Relaxed point defects in Ca2Ge (Pnma)

Each is one defect in a periodic cell, named by the atoms that it adds and removes. Nearby atoms may have rearranged, and its site needn't be the most stable one. Unless it was free, the lattice is the bulk crystal's, which may come from another functional.

One Ge vacancy (Ca64Ge31, charge +2), relaxed in r2SCAN+rVV10:
95
Lattice="15.2083 0 0 7.6041 -9.6386 8.9833 7.6041 -9.6386 -8.9833" pbc="T T T"
Ca 7.751 -8.433 -7.353
Ca 15.362 -8.434 -7.402
Ca 11.552 -8.431 -6.097
Ca 19.166 -8.433 -6.063
Ge 9.491 -10.835 -5.388
Ge 17.09 -10.83 -5.415
Ge 9.488 -6.028 -5.389
Ge 17.089 -6.034 -5.414
Ca 14.057 -10.847 -5.186
Ca 21.659 -10.836 -5.167
Ca 6.451 -6.034 -5.166
Ca 14.056 -6.02 -5.187
Ca 16.398 -13.261 -3.821
Ca 23.994 -13.27 -3.83
Ca 16.324 -8.433 -3.802
Ca 8.894 -8.431 -3.734
Ge 13.36 -13.26 -3.558
Ge 13.25 -8.433 -3.553
Ge 20.937 -13.246 -3.544
Ge 21.051 -8.434 -3.502
Ca 18.863 -15.687 -2.889
Ca 26.475 -15.674 -2.895
Ca 11.358 -10.983 -2.944
Ca 18.85 -10.833 -2.883
Ca 18.849 -6.036 -2.881
Ca 11.356 -5.882 -2.945
Ca 22.532 -11.003 -1.688
Ca 7.322 -5.863 -1.688
Ca 15.069 -15.663 -1.588
Ca 22.656 -15.663 -1.603
Ca 15.074 -10.875 -1.596
Ca 15.075 -5.992 -1.595
Ge 17.128 -18.072 -0.917
Ge 24.753 -18.071 -0.932
Ge 17.118 -13.253 -0.92
Ge 24.758 -13.219 -0.945
Ge 17.116 -8.435 -0.935
Ge 9.551 -3.65 -0.945
Ge 17.115 -3.615 -0.918
Ca 20.173 -18.072 -0.665
Ca 27.802 -18.072 -0.667
Ca 12.591 -13.262 -0.657
Ca 20.139 -13.281 -0.666
Ca 12.691 -8.435 -0.68
Ca 20.178 -8.435 -0.676
Ca 4.927 -3.587 -0.666
Ca 12.594 -3.606 -0.658
Ca 17.823 -15.666 0.697
Ca 25.449 -15.657 0.68
Ca 10.203 -10.821 0.677
Ca 17.848 -10.837 0.674
Ca 10.205 -6.045 0.679
Ca 17.846 -6.031 0.676
Ca 2.615 -1.2 0.698
Ca 10.241 -1.208 0.679
Ge 13.285 -15.66 0.949
Ge 20.881 -15.662 0.933
Ge 13.242 -10.825 0.938
Ge 20.917 -10.836 0.911
Ge 5.707 -6.03 0.91
Ge 13.242 -6.044 0.937
Ge 5.672 -1.206 0.934
Ge 13.283 -1.207 0.948
Ca 15.356 -13.248 1.612
Ca 22.955 -13.241 1.583
Ca 15.37 -8.435 1.628
Ca 7.746 -3.628 1.583
Ca 15.353 -3.621 1.613
Ca 7.667 -8.434 1.704
Ca 11.556 -13.256 2.891
Ca 19.164 -13.251 2.887
Ca 11.576 -8.434 2.936
Ca 19.149 -8.434 2.904
Ca 3.956 -3.616 2.888
Ca 11.558 -3.609 2.896
Ge 9.476 -10.83 3.545
Ge 17.083 -10.837 3.545
Ge 9.474 -6.037 3.547
Ge 17.08 -6.031 3.546
Ca 21.635 -10.851 3.824
Ca 14.032 -10.845 3.825
Ca 6.426 -6.016 3.823
Ca 14.029 -6.022 3.824
Ca 16.39 -13.233 5.154
Ca 24.003 -13.242 5.164
Ca 8.773 -8.434 5.182
Ca 16.385 -8.435 5.178
Ge 13.331 -13.259 5.438
Ge 20.965 -13.245 5.425
Ge 13.353 -8.434 5.442
Ge 20.941 -8.434 5.412
Ca 11.26 -10.818 6.098
Ca 18.872 -10.833 6.089
Ca 15.05 -10.843 7.38
Ca 22.673 -10.841 7.397

Ge in place of one Ca atom (Ca63Ge33, charge +2), relaxed in r2SCAN+rVV10:
96
Lattice="15.2083 0 0 7.6041 -9.6386 8.9833 7.6041 -9.6386 -8.9833" pbc="T T T"
Ca 15.354 -8.433 -7.368
Ca 7.737 -8.435 -7.314
Ca 19.135 -8.431 -6.15
Ca 11.508 -8.435 -5.992
Ge 17.144 -10.833 -5.397
Ge 17.14 -6.03 -5.399
Ge 9.357 -10.573 -5.292
Ge 9.36 -6.296 -5.289
Ca 14.079 -10.836 -5.151
Ca 21.594 -10.842 -5.185
Ca 6.39 -6.027 -5.182
Ca 14.074 -6.031 -5.15
Ge 8.551 -8.435 -3.9
Ca 16.395 -13.269 -3.819
Ca 24 -13.252 -3.811
Ca 16.403 -8.433 -3.808
Ge 13.34 -13.239 -3.583
Ge 20.956 -13.246 -3.569
Ge 13.399 -8.435 -3.54
Ge 21.095 -8.434 -3.535
Ca 18.869 -15.662 -2.861
Ca 26.487 -15.668 -2.905
Ca 18.875 -10.907 -2.852
Ca 11.183 -10.642 -2.903
Ca 11.184 -6.228 -2.9
Ca 18.875 -5.959 -2.854
Ca 22.692 -10.765 -1.717
Ca 7.487 -6.101 -1.717
Ca 15.058 -15.655 -1.587
Ca 22.661 -15.683 -1.582
Ca 15.063 -10.851 -1.632
Ca 15.064 -6.019 -1.631
Ge 9.551 -8.436 -1.217
Ge 17.19 -8.434 -0.956
Ge 17.106 -18.072 -0.899
Ge 24.753 -18.071 -0.914
Ge 17.15 -13.274 -0.918
Ge 24.709 -13.228 -0.942
Ge 9.502 -3.641 -0.939
Ge 17.149 -3.595 -0.917
Ca 27.808 -18.071 -0.669
Ca 20.231 -13.254 -0.675
Ca 12.531 -13.211 -0.732
Ca 12.662 -8.436 -0.671
Ca 12.53 -3.656 -0.73
Ca 5.023 -3.613 -0.675
Ca 20.151 -18.072 -0.621
Ca 20.179 -8.433 -0.636
Ca 10.21 -10.82 0.637
Ca 10.208 -6.05 0.638
Ca 17.81 -15.684 0.721
Ca 25.442 -15.637 0.668
Ca 17.859 -10.861 0.672
Ca 17.862 -6.007 0.672
Ca 2.599 -1.184 0.717
Ca 10.234 -1.229 0.669
Ge 13.277 -15.629 0.923
Ge 13.264 -10.823 0.938
Ge 20.917 -10.832 0.922
Ge 5.712 -6.033 0.921
Ge 13.264 -6.047 0.936
Ge 13.275 -1.237 0.923
Ge 20.861 -15.647 0.974
Ge 5.653 -1.218 0.973
Ca 15.258 -13.183 1.547
Ca 15.257 -3.684 1.549
Ca 22.97 -13.22 1.605
Ca 7.719 -8.435 1.579
Ca 15.387 -8.434 1.593
Ca 7.764 -3.649 1.604
Ca 11.562 -13.228 2.872
Ca 19.252 -13.219 2.879
Ca 19.174 -8.435 2.885
Ca 4.042 -3.644 2.879
Ca 11.559 -3.641 2.87
Ca 11.592 -8.435 2.956
Ge 17.094 -10.871 3.546
Ge 9.501 -10.823 3.538
Ge 9.502 -6.044 3.54
Ge 17.091 -5.997 3.544
Ca 14.048 -10.837 3.838
Ca 21.661 -10.828 3.821
Ca 6.453 -6.04 3.821
Ca 14.043 -6.032 3.837
Ca 16.399 -13.254 5.175
Ca 23.997 -13.235 5.165
Ca 8.778 -8.434 5.174
Ca 16.409 -8.434 5.171
Ge 13.355 -13.262 5.416
Ge 20.943 -13.267 5.403
Ge 20.939 -8.434 5.425
Ge 13.365 -8.435 5.477
Ca 11.267 -10.845 6.121
Ca 18.885 -10.837 6.081
Ca 15.058 -10.822 7.402
Ca 22.662 -10.85 7.4

One Ca vacancy (Ca63Ge32, charge -2), relaxed in r2SCAN+rVV10:
95
Lattice="15.2083 0 0 7.6041 -9.6386 8.9833 7.6041 -9.6386 -8.9833" pbc="T T T"
Ca 15.356 -8.426 -7.363
Ca 11.573 -8.424 -6.052
Ca 19.144 -8.424 -6.063
Ge 17.038 -10.801 -5.421
Ca 6.661 -6.202 -5.354
Ge 17.041 -6.041 -5.42
Ge 9.648 -10.902 -5.264
Ca 21.868 -10.65 -5.35
Ge 9.651 -5.944 -5.266
Ca 13.975 -10.834 -5.137
Ca 13.978 -6.015 -5.135
Ca 24.017 -13.288 -3.772
Ca 16.416 -13.21 -3.803
Ca 8.875 -8.421 -3.822
Ca 16.358 -8.423 -3.786
Ge 20.973 -13.159 -3.585
Ge 13.363 -13.257 -3.53
Ge 13.338 -8.425 -3.501
Ge 20.988 -8.426 -3.523
Ca 18.959 -10.805 -2.955
Ca 18.962 -6.05 -2.961
Ca 18.799 -15.699 -2.828
Ca 26.506 -15.744 -2.788
Ca 11.276 -10.85 -2.809
Ca 11.274 -5.996 -2.809
Ca 22.659 -10.84 -1.655
Ca 7.452 -5.999 -1.659
Ca 15.054 -15.563 -1.627
Ca 15.083 -10.821 -1.574
Ca 15.082 -6.027 -1.578
Ca 22.671 -15.681 -1.547
Ge 17.142 -18.055 -1.087
Ge 24.84 -18.064 -0.903
Ge 17.115 -13.267 -0.877
Ge 24.717 -13.255 -0.883
Ge 9.524 -8.424 -0.897
Ge 17.144 -8.424 -0.91
Ge 9.517 -3.591 -0.886
Ge 17.106 -3.58 -0.867
Ca 20.145 -13.279 -0.676
Ca 12.551 -13.187 -0.678
Ca 20.189 -8.422 -0.654
Ca 12.561 -3.656 -0.678
Ca 4.923 -3.565 -0.68
Ca 20.111 -18.061 -0.638
Ca 12.559 -8.421 -0.64
Ca 28.201 -18.061 -0.439
Ca 25.485 -15.668 0.692
Ca 10.182 -10.842 0.728
Ca 17.868 -10.834 0.67
Ca 10.188 -6.004 0.722
Ca 17.867 -6.015 0.674
Ca 10.283 -1.181 0.692
Ca 17.554 -15.812 0.782
Ca 2.33 -1.02 0.782
Ge 13.242 -15.486 0.925
Ge 20.899 -10.847 0.924
Ge 5.69 -5.99 0.919
Ge 13.247 -1.36 0.925
Ge 20.811 -15.669 0.96
Ge 13.259 -10.8 0.97
Ge 13.263 -6.043 0.972
Ge 5.597 -1.176 0.957
Ca 22.938 -13.278 1.626
Ca 15.318 -13.139 1.624
Ca 7.726 -8.419 1.593
Ca 15.321 -3.706 1.632
Ca 7.728 -3.566 1.618
Ca 15.36 -8.425 1.65
Ca 11.614 -13.31 2.888
Ca 19.141 -13.279 2.887
Ca 11.548 -8.418 2.922
Ca 19.148 -8.423 2.908
Ca 3.926 -3.563 2.883
Ca 11.606 -3.537 2.889
Ge 9.466 -10.845 3.595
Ge 17.087 -10.812 3.56
Ge 9.463 -5.993 3.587
Ge 17.09 -6.035 3.563
Ca 21.618 -10.846 3.818
Ca 6.404 -5.993 3.817
Ca 14.01 -10.837 3.878
Ca 14.019 -6.01 3.881
Ca 8.708 -8.414 5.138
Ca 24.029 -13.271 5.188
Ca 16.41 -13.197 5.21
Ca 16.404 -8.424 5.197
Ge 13.368 -13.328 5.401
Ge 20.973 -13.226 5.451
Ge 13.371 -8.423 5.468
Ge 20.906 -8.42 5.453
Ca 11.191 -10.771 6.16
Ca 18.901 -10.741 6.191
Ca 22.66 -10.916 7.35
Ca 15.065 -10.804 7.437
